Relaxed surfaces of Sc3Ni2Zn9 (Immm)

Miller indices refer to the conventional cell with roughly a = 4.2 Å, b = 9.2 Å, c = 11.3 Å. A slab's termination, or an adsorbate's site, needn't be the most stable one. Unless it was free, the lattice is the bulk crystal's, which may come from another functional.

A (001) slab (4 Ni, 6 Sc and 18 Zn atoms), relaxed in r2SCAN:
28
Lattice="4.198 0 0 0 9.1115 0 0 0 25.0105" pbc="T T F"
Sc 0 0 7.701
Zn 0 3.3 8.128
Zn 0 5.811 8.128
Zn 2.099 1.928 8.303
Zn 2.099 7.183 8.303
Sc 2.099 4.556 9.602
Ni 0 1.405 9.717
Ni 0 7.706 9.717
Zn 2.099 0 9.885
Zn 2.099 2.075 11.211
Zn 2.099 7.036 11.211
Zn 0 3.341 11.295
Zn 0 5.77 11.295
Sc 0 0 12.003
Sc 2.099 4.556 13.008
Zn 2.099 1.214 13.715
Zn 2.099 7.897 13.715
Zn 0 2.48 13.8
Zn 0 6.631 13.8
Zn 0 4.556 15.125
Ni 2.099 3.15 15.294
Ni 2.099 5.961 15.294
Sc 0 0 15.409
Zn 0 2.628 16.708
Zn 0 6.484 16.708
Zn 2.099 1.255 16.882
Zn 2.099 7.856 16.882
Sc 2.099 4.556 17.309

A (013) slab (6 Ni, 9 Sc and 27 Zn atoms), relaxed in r2SCAN with the first 17 atoms held:
42
Lattice="4.198 0 0 2.099 14.7658 0 0 0 25.111" pbc="T T F"
Zn 4.198 12.307 10.763
Zn 2.099 3.913 10.899
Ni 4.198 7.637 10.961
Zn 4.198 2.674 11.279
Zn 2.099 6.346 11.489
Zn 4.198 10.019 11.699
Ni 4.198 5.056 12.017
Zn 2.099 8.78 12.08
Zn 4.198 0.386 12.215
Sc 2.099 11.823 12.845
Zn 4.198 14.001 12.812
Sc 2.099 2.13 13.214
Zn 2.099 5.024 13.615
Sc 4.198 7.202 13.582
Zn 4.198 3.873 14.212
Zn 4.198 10.246 14.348
Ni 2.099 13.969 14.41
Zn 2.099 12.436 7.623
Ni 2.099 1.252 7.831
Zn 4.198 11.117 7.918
Zn 4.198 0.062 8.059
Zn 4.198 2.5 8.26
Zn 2.099 3.686 8.392
Ni 4.198 13.501 8.532
Zn 4.198 8.765 8.762
Zn 2.099 7.602 9.395
Sc 4.198 5.436 9.495
Sc 2.099 10.49 9.712
Sc 2.099 0.821 10.156
Zn 2.099 13.447 10.202
Zn 2.099 8.986 14.776
Zn 4.198 12.721 14.915
Zn 4.198 1.582 15.183
Ni 2.099 11.465 15.424
Zn 2.099 0.391 15.646
Zn 2.099 6.671 15.721
Sc 2.099 3.53 16.078
Zn 4.198 5.482 16.162
Sc 4.198 8.338 16.728
Sc 2.099 13.509 16.812
Zn 4.198 11.271 16.94
Zn 2.099 10.051 17.445

A (012) slab (10 Ni, 15 Sc and 45 Zn atoms), relaxed in r2SCAN:
70
Lattice="4.198 0 0 0 21.3781 0 0 0 25.8865" pbc="T T F"
Zn 2.099 4.058 7.694
Ni 0 17.586 7.654
Sc 0 5.922 8.038
Sc 2.099 10.729 7.98
Zn 2.099 13.915 8.04
Zn 2.099 16.369 7.963
Zn 2.099 18.836 7.988
Zn 0 20.05 8.118
Zn 0 8.815 8.161
Zn 0 2.976 8.426
Zn 0 12.774 8.552
Ni 0 15.219 8.736
Sc 2.099 0.635 8.832
Zn 2.099 7.733 8.787
Ni 2.099 2.962 9.889
Zn 0 10.701 9.874
Zn 2.099 5.57 10.044
Sc 0 17.553 10.001
Zn 2.099 15.466 10.346
Zn 0 20.873 10.481
Zn 2.099 9.654 10.648
Sc 2.099 12.552 10.609
Zn 0 1.947 10.713
Zn 0 4.451 10.709
Zn 2.099 19.594 10.742
Sc 0 7.529 10.99
Zn 0 14.499 11.179
Ni 2.099 0.643 11.415
Zn 2.099 17.491 12.035
Ni 0 9.959 12.235
Sc 2.099 3.126 12.532
Zn 0 12.453 12.625
Zn 2.099 6.256 12.659
Zn 2.099 8.767 12.943
Zn 0 16.55 12.914
Sc 0 19.456 12.943
Zn 0 0.984 12.973
Zn 2.099 11.278 13.228
Zn 0 5.081 13.261
Sc 2.099 14.408 13.355
Ni 0 7.575 13.651
Zn 2.099 0.043 13.851
Ni 2.099 16.891 14.471
Zn 0 3.035 14.708
Sc 0 10.005 14.896
Zn 2.099 19.318 15.144
Zn 2.099 7.88 15.239
Zn 0 13.083 15.178
Zn 0 15.587 15.174
Sc 2.099 4.982 15.278
Zn 0 18.039 15.405
Zn 2.099 2.068 15.541
Zn 2.099 11.964 15.843
Sc 0 21.359 15.885
Zn 0 6.833 16.013
Ni 2.099 14.572 15.998
Zn 2.099 9.801 17.099
Sc 2.099 16.899 17.054
Ni 0 2.315 17.151
Zn 0 4.76 17.334
Zn 0 14.558 17.461
Zn 0 8.719 17.726
Zn 2.099 3.619 17.846
Sc 0 11.612 17.849
Zn 0 18.862 17.769
Zn 2.099 1.165 17.924
Sc 2.099 6.805 17.906
Zn 2.099 20.076 17.899
Zn 2.099 13.476 18.193
Ni 0 21.326 18.232

A (011) slab (8 Ni, 12 Sc and 36 Zn atoms), relaxed in r2SCAN:
56
Lattice="4.198 0 0 0 14.421 0 0 0 29.0249" pbc="T T F"
Zn 2.099 4.22 7.651
Zn 2.099 6.996 7.831
Zn 0 8.423 8.186
Zn 2.099 1.764 8.268
Ni 0 3.034 8.723
Sc 0 5.573 8.996
Sc 2.099 12.948 9.034
Zn 0 0.602 9.093
Ni 2.099 8.985 9.364
Zn 0 10.816 9.355
Zn 2.099 3.966 10.144
Zn 2.099 6.595 10.728
Zn 0 13.16 10.838
Sc 0 8.518 10.995
Zn 2.099 10.758 10.968
Sc 2.099 1.17 11.075
Zn 0 3.221 11.159
Zn 0 5.818 11.936
Zn 2.099 12.995 12.129
Zn 2.099 9.168 12.896
Sc 2.099 4.035 13.141
Zn 0 1.875 13.182
Sc 0 11.183 13.215
Ni 2.099 6.715 13.278
Ni 0 13.812 13.369
Zn 0 8.265 13.832
Zn 2.099 0.803 13.876
Zn 0 5.884 14.42
Zn 2.099 12.899 14.605
Zn 0 3.558 15.149
Zn 2.099 10.517 15.193
Ni 2.099 4.97 15.655
Ni 0 12.067 15.747
Zn 2.099 2.486 15.843
Sc 2.099 7.599 15.81
Sc 0 0.327 15.884
Zn 0 9.614 16.129
Zn 0 5.788 16.896
Zn 2.099 12.964 17.089
Zn 2.099 1.14 17.866
Sc 0 3.192 17.95
Sc 2.099 10.264 18.029
Zn 0 8.025 18.056
Zn 2.099 5.623 18.187
Zn 0 12.187 18.297
Zn 0 0.395 18.881
Zn 2.099 7.966 19.67
Ni 0 9.798 19.66
Zn 2.099 3.759 19.932
Sc 0 5.835 19.991
Sc 2.099 13.209 20.029
Ni 2.099 1.327 20.301
Zn 0 2.597 20.757
Zn 2.099 10.359 20.839
Zn 0 11.786 21.194
Zn 0 0.141 21.374
